Relaxed point defects in Lu4Al2O9 (P21/c)

Each is one defect in a periodic cell, named by the atoms that it adds and removes. Nearby atoms may have rearranged, and its site needn't be the most stable one. Unless it was free, the lattice is the bulk crystal's, which may come from another functional.

One interstitial F atom (Al16FLu32O72, atomic moments summing to 0.9 μB), loosely relaxed in r2SCAN:
121
Lattice="-3.771 0 -10.4971 7.1852 -10.2669 0.005 -7.1852 -10.2669 -0.005" pbc="T T T"
O -4.327 -13.027 -10.315
O -4.444 -2.744 -10.274
O -8.532 -13.094 -10.086
O -3.795 -15.912 -10.039
O -1.272 -13.063 -10.014
Lu 0.643 -11.742 -9.885
Lu -6.42 -11.605 -9.873
Lu -2.865 -1.351 -9.681
Lu -2.918 -11.529 -9.567
O -4.716 -10.222 -9.362
Al 0.611 -6.957 -9.358
O -8.221 -10.402 -9.341
O -1.017 -10.388 -9.336
F 2.444 -10.287 -9.29
O -8.306 -7.57 -9.298
O -1.03 -7.613 -9.298
Al -6.685 -6.902 -9.323
Al -2.813 -17.238 -9.215
Al -2.65 -6.945 -9.168
O -6.547 -15.553 -8.858
O -6.508 -5.225 -8.883
O -2.782 -5.24 -8.932
Lu -4.563 -14.478 -8.485
Lu -4.609 -4.147 -8.41
O -2.565 -15.674 -8.289
Lu -1.057 -4.034 -8.231
Lu -1.005 -14.204 -8.079
O -6.187 -12.946 -8.107
O 0.939 -12.903 -8.017
O -6.121 -7.77 -7.91
O 1.111 -7.824 -7.916
O -3.097 -12.962 -7.837
O -3.252 -2.562 -7.835
O -3.116 -18.15 -7.695
O -3.041 -7.78 -7.672
Lu -8.217 -9.108 -7.544
Lu -1.008 -9.124 -7.53
Lu -4.675 -9.274 -7.307
Lu 2.504 -9.267 -7.092
O -2.763 -10.424 -6.934
O -6.502 -10.404 -6.846
O 0.656 -10.389 -6.811
O 4.44 -10.351 -6.713
Al -6.605 -12.109 -6.618
Al 0.577 -12.078 -6.501
O -1.044 -2.494 -6.532
O -4.625 -15.367 -6.381
Al -2.637 -12.081 -6.387
O -1.101 -5.238 -6.395
O -4.533 -5.084 -6.364
Al -2.642 -1.785 -6.4
O -0.919 -15.458 -6.267
O -1.019 -12.753 -6.29
Lu -2.772 -16.611 -6.069
Lu -6.308 -6.422 -6.078
Lu 0.78 -6.399 -6.135
Lu -2.825 -6.52 -5.831
O -0.731 -18.197 -5.703
O -0.852 -7.895 -5.686
O -4.862 -7.926 -5.453
O 2.086 -7.984 -5.385
O -6.153 -12.722 -5.049
O 1.224 -12.648 -5.008
O -3.155 -12.626 -4.826
O -2.955 -2.435 -4.801
Lu -0.977 -3.843 -4.643
Lu -4.649 -14.2 -4.417
Lu -0.908 -14.241 -4.418
Lu 2.589 -14.205 -4.372
O -2.803 -18.096 -4.17
O -2.784 -15.374 -4.183
Al -1.19 -18.765 -4.133
Al -1.156 -8.535 -4.084
O 0.739 -5.267 -4.12
O -2.725 -5.109 -4.053
O 0.865 -15.548 -4.048
O -2.773 -7.862 -3.969
Al -4.396 -8.505 -3.88
Al 2.802 -8.515 -3.904
O -1.038 -10.219 -3.705
O -4.522 -10.203 -3.633
O 2.744 -10.218 -3.635
O -8.241 -10.122 -3.467
Lu -6.317 -11.365 -3.203
Lu 0.878 -11.301 -3.178
Lu -2.788 -11.457 -2.995
Lu 4.383 -11.513 -2.942
O -0.778 -12.702 -2.826
O -0.774 -2.556 -2.82
O -0.677 -17.876 -2.704
O -4.908 -12.869 -2.593
O -0.596 -7.718 -2.648
O 2.247 -12.881 -2.539
O -4.797 -7.669 -2.394
O 2.47 -7.69 -2.399
Lu -2.736 -16.62 -2.349
Lu -2.725 -6.351 -2.228
Lu 0.819 -6.201 -2.055
Lu 0.775 -16.463 -1.862
O -1.067 -15.219 -1.942
O 2.742 -5.116 -1.583
O -1.002 -5.102 -1.533
O 2.714 -15.418 -1.449
Al -1.124 -13.596 -1.353
Al -1.138 -3.403 -1.323
Al -4.339 -13.703 -1.176
O 4.413 -13.053 -1.228
O -2.748 -12.982 -1.187
O -2.756 -10.242 -1.153
Lu -0.892 -19.391 -1.133
Al 2.801 -13.725 -1.116
O -6.319 -10.519 -1.129
O 0.928 -10.377 -1.105
O 4.413 -10.302 -1.081
Lu -0.885 -9.059 -0.847
Lu -4.567 -8.994 -0.605
Lu 2.651 -8.994 -0.606
O 4.761 -7.572 -0.463
O -2.502 -7.57 -0.396
O 0.642 -18.196 -0.224
O 0.587 -7.575 -0.199

One interstitial F atom (Al16FLu32O72, charge +2, atomic moments summing to 0.9 μB), loosely relaxed in r2SCAN:
121
Lattice="-3.771 0 -10.4971 7.1852 -10.2669 0.005 -7.1852 -10.2669 -0.005" pbc="T T T"
O -4.236 -13.038 -10.331
O -4.392 -2.732 -10.279
O -8.517 -13.014 -10.041
O -1.327 -13.039 -10.032
Lu 0.754 -11.608 -9.874
Lu -6.46 -11.504 -9.781
Lu -2.87 -11.429 -9.833
Lu -2.927 -1.248 -9.612
O -4.64 -10.171 -9.381
O -1.044 -10.356 -9.319
O -8.233 -10.337 -9.338
O 2.457 -10.189 -9.349
O -8.23 -7.599 -9.28
O -1.083 -7.631 -9.271
Al 0.512 -6.953 -9.344
Al -6.611 -6.935 -9.332
Al -2.657 -17.218 -9.155
Al -2.685 -6.931 -9.175
O -6.644 -15.514 -9.087
O -2.784 -15.5 -8.979
O -2.781 -5.226 -8.969
Lu -4.761 -14.543 -8.893
O -6.485 -5.25 -8.919
Lu -4.589 -4.121 -8.439
Lu -0.987 -14.326 -8.258
Lu -1.125 -3.974 -8.216
O -6.181 -13.026 -8.119
O 0.951 -12.926 -8.082
O -6.105 -7.769 -7.882
O 1.097 -7.697 -7.88
O -3.143 -2.635 -7.82
O -3.07 -7.726 -7.666
O -3.028 -18.022 -7.646
O -3.55 -12.224 -7.622
Lu -8.152 -9.127 -7.52
Lu -0.986 -9.078 -7.506
O -3.411 -13.595 -7.404
Lu 2.537 -9.251 -7.298
Lu -4.634 -9.233 -7.283
O -6.442 -10.461 -6.966
O 0.696 -10.359 -6.818
O 4.45 -10.36 -6.845
O -1.113 -12.663 -6.582
Al -6.516 -12.154 -6.606
Al 0.551 -12.062 -6.615
F -4.574 -15.506 -6.456
O -2.671 -10.11 -6.496
O -1.049 -15.502 -6.42
O -1.058 -5.245 -6.401
O -4.564 -5.076 -6.37
O -0.98 -2.466 -6.444
Al -2.598 -1.769 -6.402
Al -2.554 -11.783 -6.148
Lu -6.341 -6.394 -6.089
Lu 0.761 -6.465 -6.013
Lu -2.841 -6.463 -5.853
Lu -2.721 -16.852 -5.812
O -0.796 -18.169 -5.65
O -0.77 -7.913 -5.641
O -4.938 -7.913 -5.434
O 2.319 -7.878 -5.437
O 1.029 -12.718 -5.074
O -5.971 -12.716 -5.049
O -3.009 -2.408 -4.828
Lu -0.974 -14.086 -4.676
O -2.953 -12.67 -4.717
Lu -0.965 -3.836 -4.624
Lu 2.56 -14.174 -4.39
Lu -4.593 -14.159 -4.159
Al -1.132 -18.82 -4.055
O 0.747 -15.494 -4.097
O -2.725 -15.378 -4.133
Al -1.192 -8.554 -4.076
O 0.811 -5.227 -4.135
O -2.732 -5.064 -4.089
O -2.747 -18.15 -3.994
O -2.778 -7.821 -4.024
Al -4.38 -8.502 -3.901
Al 2.81 -8.516 -3.897
O -8.212 -10.231 -3.657
O 2.697 -10.219 -3.681
O -4.472 -10.201 -3.639
O -1.064 -10.224 -3.617
Lu -6.311 -11.304 -3.18
Lu 0.866 -11.329 -3.244
Lu 4.393 -11.474 -2.973
Lu -2.8 -11.441 -2.874
O -0.759 -12.827 -2.848
O -0.72 -2.553 -2.828
O -0.605 -7.68 -2.681
O -0.618 -17.946 -2.638
O 2.271 -12.833 -2.578
O -4.823 -12.748 -2.523
O -4.765 -7.662 -2.406
O 2.446 -7.658 -2.407
Lu -2.695 -16.61 -2.267
Lu -2.717 -6.311 -2.263
Lu 0.815 -16.443 -2.039
Lu 0.81 -6.181 -2.048
O 2.741 -4.995 -1.733
O -1.009 -5.067 -1.569
O 2.72 -15.353 -1.547
O -1.033 -15.347 -1.423
Al -1.105 -13.625 -1.353
Al -1.126 -3.367 -1.322
O 4.435 -12.98 -1.211
O 0.93 -10.352 -1.184
Al 2.825 -13.669 -1.142
Al -4.313 -13.639 -1.1
O -2.696 -12.952 -1.093
O -6.278 -10.373 -1.126
O -2.773 -10.195 -1.091
O 4.404 -10.231 -1.148
Lu -0.886 -19.335 -0.857
Lu -0.887 -9.009 -0.887
Lu -4.564 -8.958 -0.622
Lu 2.678 -8.942 -0.624
O 4.664 -7.582 -0.429
O -2.469 -7.533 -0.427
O 0.562 -17.836 -0.181
O 0.584 -7.544 -0.224

One interstitial He atom (Al8HeLu16O36), relaxed in r2SCAN with the lattice free:
61
Lattice="7.2099 -0.0013 0.0026 -0.0019 10.2688 0.0037 -3.4334 20.542 10.5066" pbc="T T T"
O 6.608 7.531 0.161
O 2.467 7.499 0.369
Lu 4.544 8.978 0.578
Lu 0.866 9.031 0.794
Al 4.334 3.409 1.115
O 2.763 10.2 1.105
O 6.279 10.36 1.088
O 2.721 2.704 1.165
Al 1.103 3.363 1.32
O 4.449 5.094 1.548
O 0.994 5.042 1.709
Lu 6.362 6.199 2.066
Lu 2.704 6.342 2.254
O 4.746 7.689 2.38
O 4.893 12.83 2.539
O 0.605 7.708 2.612
O 0.737 12.77 2.806
Lu 2.768 11.453 2.94
Lu -0.897 11.318 3.157
O 1.027 10.221 3.64
O 4.474 10.213 3.635
Al 4.37 8.511 3.89
O 2.754 7.842 4.009
Al 1.141 8.538 4.058
O 2.743 15.36 4.069
O -0.811 15.517 4.099
Lu 4.616 14.178 4.348
Lu 0.957 14.137 4.555
O 3.003 12.68 4.769
O -1.161 12.679 5.002
O 4.917 18.159 5.421
O 0.754 18.169 5.646
Lu 2.82 16.734 5.843
Lu -0.847 16.659 6.106
O 4.554 15.337 6.337
O 1.056 15.492 6.322
O 1.006 12.745 6.401
Al 2.613 22.31 6.355
Al -0.61 22.346 6.536
O -0.716 20.644 6.787
O 2.729 20.624 6.768
Lu 4.653 19.54 7.265
Lu 0.985 19.405 7.47
O 3.04 18.054 7.623
O 3.169 23.14 7.794
O -1.122 18.057 7.873
O -0.998 23.165 8.047
Lu 1.064 24.516 8.154
Lu -2.618 24.653 8.36
O -0.648 25.796 8.739
O 2.728 25.787 8.797
Al 2.636 27.482 9.115
O 1.039 28.179 9.244
O -2.512 20.505 9.332
O 1.012 20.654 9.31
Al -0.553 27.457 9.275
Lu 2.902 21.83 9.624
Lu -0.751 21.877 9.84
O 1.275 23.326 10.028
He -2.541 26.274 10.067
O -2.891 23.369 10.271

One interstitial O atom (Al8Lu16O37), relaxed in r2SCAN with the lattice free:
61
Lattice="7.1893 -0.0168 0.0069 -0.0241 10.3052 -0.0101 -3.4616 20.608 10.5032" pbc="T T T"
O 6.621 7.525 0.169
O 2.474 7.512 0.417
Lu 4.526 8.958 0.6
Lu 0.865 9.034 0.808
Al 4.341 3.336 1.128
O 2.757 10.194 1.139
O 6.265 10.34 1.098
O 2.727 2.658 1.21
Al 1.12 3.339 1.349
O 1.032 5.048 1.586
O 4.453 4.979 1.711
Lu 6.377 6.161 2.018
Lu 2.718 6.309 2.262
O 4.734 7.634 2.379
O 4.874 12.751 2.518
O 0.563 7.708 2.629
O 0.727 12.835 2.846
Lu 2.775 11.446 2.96
Lu -0.872 11.311 3.164
O 1.026 10.239 3.65
O 4.478 10.193 3.626
Al 4.369 8.493 3.875
O 2.728 7.876 3.968
Al 1.112 8.558 4.044
O -0.788 15.553 4.062
Lu 4.623 14.146 4.193
O 2.75 15.401 4.152
Lu 0.941 14.127 4.64
O 2.998 12.687 4.797
O -1.127 12.676 4.99
O 4.87 18.205 5.406
O 0.732 18.214 5.631
Lu 2.637 16.896 5.796
Lu -0.886 16.695 6.075
O 5.071 14.694 6.348
O 0.997 12.772 6.448
O 1.015 15.552 6.411
Al 2.593 22.375 6.394
Al -0.652 22.405 6.56
O -0.745 20.688 6.798
O 2.709 20.686 6.846
O 4.332 15.877 6.864
Lu 4.623 19.537 7.293
Lu 0.936 19.425 7.527
O 2.975 18.058 7.652
O 3.109 23.212 7.847
O -1.091 18.071 7.89
O -0.997 23.166 8.12
Lu 1.02 24.569 8.231
Lu -2.627 24.679 8.536
O -0.706 25.801 8.973
O 2.668 25.778 9.066
Al 2.599 27.501 9.148
O -2.518 20.503 9.347
O 0.973 20.647 9.343
Al -0.609 27.502 9.321
O 0.999 28.206 9.285
Lu 2.866 21.812 9.613
Lu -0.776 21.89 9.88
O 1.245 23.311 10.054
O -2.904 23.322 10.33

One interstitial Cu atom (Al16CuLu32O72, net moment 1 μB), relaxed in r2SCAN with the lattice free:
121
Lattice="-3.7613 -0.0069 -10.5153 0.3191 -10.2517 21.032 0.317 10.281 21.0462" pbc="T T T"
O -2.731 -0.057 -6.843
Lu -2.803 -1.166 -2.985
O -2.743 -2.678 -1.222
O -2.786 0.091 -1.162
O -2.513 2.768 -0.437
Lu -2.688 -1.302 0.611
O -0.934 0.09 1.109
Al -2.843 3.401 1.232
O -2.902 4.98 2.038
O -2.457 -2.582 2.416
O -2.416 2.427 2.622
Lu -0.908 1.035 3.206
O -2.737 -0.071 3.7
Al -2.847 -1.767 3.927
Lu -2.654 3.95 4.3
O -1.191 2.436 5.028
O -2.322 -2.385 5.463
Lu -0.855 -3.864 6.088
O -2.638 -5.205 6.352
O -2.681 5.077 6.377
Al -0.65 1.796 6.548
O -0.74 0.091 6.813
Lu -2.565 -1.018 7.32
O -1.136 -2.536 7.915
O -0.997 2.624 8.07
Lu -2.547 -6.178 8.31
Lu -2.629 4.115 8.426
O -0.701 -5.069 8.929
O -0.703 5.207 8.906
Al -0.591 -3.378 9.349
O -2.521 -0.059 9.38
Lu -0.803 1.346 9.906
O -2.883 -7.468 10.276
O -2.871 2.755 10.303
O -0.965 -2.733 10.936
Lu -2.58 -1.233 11.386
Lu -2.581 9.036 11.377
O -0.684 -0.052 11.664
O -0.721 2.724 11.706
Al -2.337 3.383 11.843
Al -2.373 -6.885 11.873
O -2.475 5.085 12.092
O -2.351 -5.193 12.236
Lu -0.727 -3.916 12.808
Lu -0.818 6.347 12.855
O -2.857 -2.578 13.173
O -2.854 7.701 13.195
O -2.727 2.555 13.347
O -2.72 -7.751 13.364
Lu -0.655 1.206 13.493
O -2.434 -0.049 14.176
O -0.715 -5.175 14.641
O -0.703 -2.419 14.56
Al -2.321 -1.731 14.607
O -0.695 7.853 14.587
Al -2.306 8.546 14.628
O -0.842 5.112 14.693
Lu -2.514 -6.406 15.115
Lu -2.529 3.824 15.173
O -0.434 -7.869 15.34
O -0.478 2.43 15.342
O -2.688 -2.374 16.198
O -2.698 7.91 16.211
Lu -0.647 -3.791 16.381
Lu -0.666 6.46 16.42
Al -0.848 -8.494 16.917
O -2.467 -7.809 16.938
O -2.413 -5.044 16.917
Al -0.831 1.778 16.928
O -2.448 2.46 17.002
O -2.441 5.227 16.966
O -0.72 0.094 17.364
Lu -2.47 -1.161 18.041
O -0.431 -2.489 18.18
O -0.43 7.776 18.205
O -0.332 -7.634 18.357
O -0.304 2.618 18.373
Lu -2.454 -6.328 18.678
Lu -2.379 3.97 18.762
O -0.664 -5.007 19.315
O -0.693 5.236 19.443
Al -0.793 -3.304 19.686
Al -0.808 6.939 19.705
O -2.42 -2.683 19.817
O -2.458 0.086 19.874
Lu -0.566 -9.035 20.138
Lu -0.56 1.261 20.175
O -2.186 2.76 20.617
Cu -0.614 -5.963 21.02
O -0.26 -2.707 21.222
O -0.274 7.552 21.242
Lu -2.357 -1.309 21.655
O -0.622 0.103 22.155
Al -2.587 3.405 22.198
O -2.44 5.082 22.652
Lu -0.535 -4.115 23.13
Lu -0.533 6.197 23.107
O -2.149 -2.587 23.442
O -2.043 2.551 23.624
Lu -0.578 1.061 24.208
O -2.407 -0.052 24.702
Al -2.516 -1.756 24.951
O -0.473 -5.019 25.181
O -0.489 5.249 25.159
Lu -2.285 3.917 25.406
O -0.831 2.422 26.082
O -1.977 -2.354 26.494
Lu -0.555 -3.867 27.146
Al -0.292 1.783 27.607
O -0.408 0.084 27.858
Lu -2.244 -1.016 28.35
O -0.816 -2.512 28.959
O -0.683 2.6 29.117
Al -0.275 -3.362 30.387
O -2.201 -0.041 30.422
Lu -0.439 1.329 30.938
O -0.652 -2.739 31.98
O -0.362 -0.054 32.703
O -0.439 2.707 32.751
Lu -0.352 1.208 34.534
O -0.409 0.116 38.442

One interstitial Ag atom (AgAl16Lu32O72), relaxed in r2SCAN with the lattice free:
121
Lattice="-3.7765 -0.0109 -10.5065 0.3282 -10.2755 21.0077 0.342 10.3093 21.0241" pbc="T T T"
O -2.746 -0.104 -6.917
Lu -2.794 -1.16 -3.012
O -2.742 -2.675 -1.261
O -2.779 0.089 -1.168
O -2.498 2.78 -0.445
Lu -2.683 -1.318 0.584
O -0.934 0.088 1.113
Al -2.874 3.395 1.152
O -2.459 -2.579 2.42
O -2.298 2.549 2.564
Lu -0.892 1.046 3.18
O -2.725 -0.062 3.682
Al -2.854 -1.761 3.927
Lu -2.564 3.908 4.355
O -1.135 2.406 5.034
O -2.313 -2.399 5.449
Lu -0.87 -3.893 6.147
O -2.637 5.058 6.339
O -2.672 -5.23 6.374
Al -0.603 1.793 6.571
O -0.725 0.091 6.813
Lu -2.568 -1.014 7.301
O -1.134 -2.505 7.905
O -0.993 2.614 8.082
Lu -2.617 4.076 8.292
Lu -2.612 -6.177 8.418
O -0.703 -5.038 8.829
Al -0.574 -3.366 9.315
O -2.523 -0.058 9.368
Lu -0.773 1.333 9.884
O -2.864 -7.537 10.28
O -2.887 2.74 10.336
Ag -2.518 5.772 10.44
O -0.945 -2.74 10.909
Lu -2.572 -1.233 11.355
Lu -2.565 9.095 11.377
O -0.671 -0.065 11.648
O -0.708 2.699 11.727
Al -2.328 -6.927 11.819
Al -2.344 3.292 11.893
O -2.443 -5.222 12.072
O -2.463 4.936 12.504
Lu -0.759 -3.951 12.761
Lu -0.67 6.378 12.862
O -2.825 -2.615 13.147
O -2.778 7.67 13.147
O -2.703 -7.769 13.317
O -2.686 2.43 13.377
Lu -0.67 1.163 13.496
O -2.422 -0.097 14.156
O -0.681 -2.441 14.521
O -0.707 -5.206 14.56
Al -2.303 -1.774 14.591
O -0.66 5.116 14.639
O -0.659 7.856 14.599
Al -2.281 8.536 14.597
Lu -2.476 -6.445 15.103
Lu -2.471 3.907 15.05
O -0.457 -7.889 15.301
O -0.406 2.419 15.304
O -2.656 -2.409 16.182
O -2.707 7.924 16.178
Lu -0.606 -3.805 16.351
Lu -0.605 6.451 16.43
O -2.311 -5.086 16.839
O -2.415 5.229 16.847
Al -0.823 -8.519 16.892
Al -0.833 1.773 16.875
O -2.438 2.491 16.893
O -2.436 -7.829 16.951
O -0.71 0.086 17.294
Lu -2.462 -1.15 18.008
O -0.39 -2.512 18.156
O -0.393 7.837 18.153
O -0.274 -7.673 18.325
O -0.308 2.596 18.334
Lu -2.315 -6.314 18.676
Lu -2.407 3.967 18.678
O -0.758 5.279 19.21
O -0.655 -5.046 19.418
Al -0.779 6.971 19.631
Al -0.764 -3.338 19.663
O -2.371 -2.656 19.795
O -2.439 0.101 19.85
Lu -0.55 -9.018 20.142
Lu -0.553 1.276 20.16
O -2.158 2.801 20.564
O -0.234 -2.732 21.21
O -0.311 7.616 21.222
Lu -2.329 -1.299 21.618
O -0.607 0.085 22.14
Al -2.528 3.424 22.161
O -2.433 -5.199 22.622
O -2.417 5.115 22.591
Lu -0.494 -4.093 23.076
Lu -0.576 6.23 23.224
O -2.13 -2.602 23.442
O -1.973 2.573 23.586
Lu -0.571 1.037 24.218
O -2.411 -0.069 24.688
Al -2.485 -1.772 24.961
O -0.433 -5.047 25.127
O -0.52 5.272 25.18
Lu -2.28 3.906 25.419
O -0.86 2.403 26.046
O -1.922 -2.396 26.48
Lu -0.468 -3.909 27.198
Al -0.268 1.825 27.566
O -0.369 0.125 27.813
Lu -2.207 -0.985 28.297
O -0.703 -2.39 28.891
O -0.641 2.643 29.082
O -0.231 -4.941 29.541
Al -0.211 -3.325 30.276
O -2.18 -0.038 30.387
Lu -0.428 1.351 30.885
O -0.567 -2.711 31.934
O -0.333 -0.042 32.653
O -0.363 2.727 32.721
Lu -0.322 1.204 34.481
O -0.373 0.111 38.336

One interstitial Mg atom (Al16Lu32MgO72), relaxed in r2SCAN with the lattice free:
121
Lattice="-3.7915 0.0076 -10.5296 0.4177 -10.253 21.0404 0.3446 10.2737 21.0517" pbc="T T T"
O -2.804 -0.065 -6.846
Lu -2.723 -1.179 -2.991
O -2.713 -2.703 -1.253
O -2.742 0.079 -1.171
O -2.462 2.771 -0.451
Lu -2.675 -1.331 0.572
Al -2.86 3.385 1.137
O -0.959 0.081 1.154
O -2.346 -2.565 2.353
O -2.409 2.475 2.578
Lu -0.946 1.006 3.215
O -2.931 -0.127 3.789
Al -2.61 -1.855 3.902
Lu -2.608 3.915 4.372
O -1.194 2.361 5.06
O -1.892 -2.183 5.429
Lu -0.753 -3.881 6.084
O -2.58 -5.176 6.348
O -2.613 5.045 6.373
Al -0.593 1.79 6.591
O -0.635 0.1 6.922
Lu -2.437 -1.045 7.343
O -1.111 -2.584 7.952
O -0.955 2.636 8.092
Lu -2.561 -6.148 8.415
Lu -2.596 4.103 8.431
O -0.64 -5.095 8.968
O -0.687 5.201 8.959
Al -0.528 -3.411 9.381
O -2.486 -0.048 9.358
Lu -0.721 1.31 9.851
O -2.799 -7.477 10.294
O -2.882 2.8 10.309
O -0.837 -2.732 10.965
Lu -2.484 -1.258 11.339
Lu -2.595 9.034 11.385
O -0.628 -0.037 11.63
O -0.7 2.73 11.644
Al -2.315 3.387 11.839
Al -2.288 -6.885 11.854
O -2.371 -5.193 12.147
O -2.397 5.079 12.115
Lu -0.675 6.365 12.804
Lu -0.702 -3.886 12.9
O -2.601 -2.61 13.132
O -2.788 7.683 13.198
O -2.75 -7.736 13.331
O -2.654 2.51 13.335
Lu -0.649 1.282 13.389
O -2.282 -0.092 14.233
Al -3.24 -1.657 14.502
O -0.554 7.867 14.492
O -0.697 -5.265 14.645
O -0.687 5.086 14.623
Al -2.178 8.531 14.609
O -0.378 -2.594 14.75
Lu -2.469 -6.437 15.114
Lu -2.445 3.835 15.153
O -0.362 -7.885 15.33
O -0.439 2.414 15.324
Mg -0.981 -0.876 15.455
O -2.557 -2.198 16.118
O -2.504 7.876 16.218
Lu -0.604 -3.939 16.448
Lu -0.567 6.537 16.354
Al -0.745 -8.493 16.922
O -2.418 -5.028 16.906
Al -0.772 1.784 16.921
O -2.358 5.203 16.936
O -2.359 -7.781 16.951
O -2.386 2.454 17.011
O -0.664 0.037 17.132
O -0.374 -2.461 18.134
Lu -2.497 -1.2 18.124
O -0.365 7.743 18.247
O -0.215 -7.65 18.362
O -0.187 2.512 18.38
Lu -2.328 -6.288 18.736
Lu -2.361 3.978 18.76
O -0.615 -5.001 19.293
O -0.644 5.185 19.463
Al -0.689 -3.313 19.659
Al -0.756 6.888 19.716
O -2.303 -2.663 19.886
O -2.382 0.124 19.859
Lu -0.45 -8.998 20.174
Lu -0.496 1.282 20.257
O -2.142 2.776 20.625
O -0.033 -2.81 21.175
O -0.217 7.515 21.242
Lu -2.344 -1.238 21.691
O -0.52 0.061 22.169
Al -2.504 3.419 22.222
O -2.286 -5.216 22.669
O -2.367 5.08 22.728
Lu -0.401 -4.054 23.079
Lu -0.423 6.167 23.104
O -2.091 -2.624 23.325
O -1.913 2.544 23.615
Lu -0.557 0.993 24.254
O -2.474 -0.032 24.61
Al -2.154 -1.738 24.939
O -0.389 -5.033 25.15
O -0.387 5.228 25.172
Lu -2.199 3.9 25.385
O -0.751 2.401 26.091
O -2.06 -2.412 26.627
Lu -0.476 -3.839 27.099
Al -0.22 1.792 27.633
O -0.331 0.092 27.907
Lu -2.165 -1.018 28.391
O -0.609 -2.5 28.954
O -0.611 2.631 29.127
Al -0.136 -3.371 30.413
O -2.118 -0.043 30.442
Lu -0.381 1.373 30.95
O -0.568 -2.704 31.966
O -0.307 -0.024 32.681
O -0.329 2.719 32.814
Lu -0.304 1.185 34.549
O -0.26 0.103 38.435

One interstitial C atom (Al16CLu32O72, net moment 2 μB), relaxed in r2SCAN with the lattice free:
121
Lattice="-3.7826 -0.0295 -10.5296 0.3748 -10.234 21.0193 0.3805 10.3482 21.075" pbc="T T T"
O -2.742 -0.075 -6.828
Lu -2.794 -1.166 -3.018
O -2.742 -2.681 -1.256
O -2.704 0.099 -1.179
O -2.439 2.779 -0.378
Lu -2.652 -1.32 0.573
O -0.914 0.08 1.144
Al -2.834 3.421 1.209
O -2.455 -2.597 2.356
O -2.312 2.546 2.626
Lu -0.878 1.04 3.226
O -2.704 -0.071 3.737
Al -2.82 -1.787 3.858
Lu -2.569 3.927 4.426
O -1.123 2.439 5.089
O -2.229 -2.441 5.356
Lu -0.818 -3.918 6.118
O -2.636 -5.232 6.36
O -2.629 5.079 6.413
Al -0.588 1.803 6.623
O -0.688 0.082 6.726
Lu -2.55 -1.081 7.045
O -1.124 -2.496 7.87
O -0.918 2.645 8.143
Lu -2.588 -6.157 8.427
Lu -2.579 4.115 8.471
O -0.683 -5.013 8.851
O -0.649 5.245 8.944
O -3.308 -0.711 9.222
Al -0.584 -3.328 9.314
C -2.275 0.081 9.324
Lu -0.57 1.435 9.982
O -2.804 -7.509 10.304
O -2.912 2.914 10.38
O -0.953 -2.714 10.917
Lu -2.524 9.067 11.385
Lu -2.544 -1.245 11.473
O -0.576 -0.035 11.722
O -0.674 2.772 11.771
Al -2.295 -6.896 11.853
Al -2.292 3.437 11.906
O -2.402 -5.192 12.088
O -2.38 5.135 12.187
Lu -0.711 -3.941 12.774
Lu -0.686 6.388 12.835
O -2.783 -2.588 13.193
O -2.809 7.759 13.204
O -2.69 -7.725 13.351
O -2.645 2.57 13.398
Lu -0.612 1.224 13.532
O -2.37 -0.061 14.123
O -0.693 -5.206 14.584
O -0.641 -2.432 14.555
Al -2.246 -1.725 14.623
O -0.642 7.894 14.58
Al -2.256 8.583 14.647
O -0.669 5.137 14.655
Lu -2.465 -6.443 15.149
Lu -2.42 3.877 15.176
O -0.394 -7.862 15.336
O -0.401 2.461 15.371
O -2.647 -2.352 16.198
O -2.614 7.927 16.234
Lu -0.608 -3.835 16.363
Lu -0.574 6.526 16.422
Al -0.768 -8.492 16.928
O -2.353 -5.047 16.916
Al -0.772 1.792 16.95
O -2.333 5.26 16.942
O -2.377 -7.795 16.986
O -2.376 2.512 17.019
O -0.682 0.074 17.187
Lu -2.375 -1.114 18.036
O -0.371 -2.557 18.097
O -0.355 7.817 18.215
O -0.231 -7.646 18.369
O -0.216 2.593 18.409
Lu -2.311 -6.267 18.746
Lu -2.342 4.034 18.761
O -0.622 -5.006 19.444
O -0.64 5.278 19.44
Al -0.696 -3.288 19.682
Al -0.744 6.982 19.71
O -2.315 -2.604 19.8
O -2.407 0.176 19.874
Lu -0.455 -8.983 20.178
Lu -0.554 1.408 20.298
O -2.146 2.855 20.634
O -0.194 7.596 21.246
O -0.207 -2.755 21.284
Lu -2.271 -1.256 21.633
O -0.544 0.157 22.208
Al -2.486 3.478 22.236
O -2.36 5.162 22.641
O -2.356 -5.139 22.664
Lu -0.453 -4.049 23.109
Lu -0.439 6.26 23.141
O -2.051 -2.522 23.455
O -1.895 2.634 23.643
Lu -0.495 1.117 24.268
O -2.325 0.005 24.742
Al -2.433 -1.702 24.964
O -0.397 -4.995 25.179
O -0.393 5.294 25.193
Lu -2.189 3.961 25.457
O -0.745 2.471 26.124
O -1.907 -2.333 26.5
Lu -0.459 -3.827 27.168
Al -0.206 1.862 27.661
O -0.31 0.153 27.874
Lu -2.139 -0.962 28.363
O -0.71 -2.467 28.964
O -0.588 2.697 29.164
Al -0.142 -3.301 30.39
O -2.09 0.01 30.433
Lu -0.371 1.42 30.975
O -0.522 -2.664 31.98
O -0.261 0.012 32.736
O -0.299 2.781 32.836
Lu -0.25 1.261 34.575
O -0.267 0.168 38.405
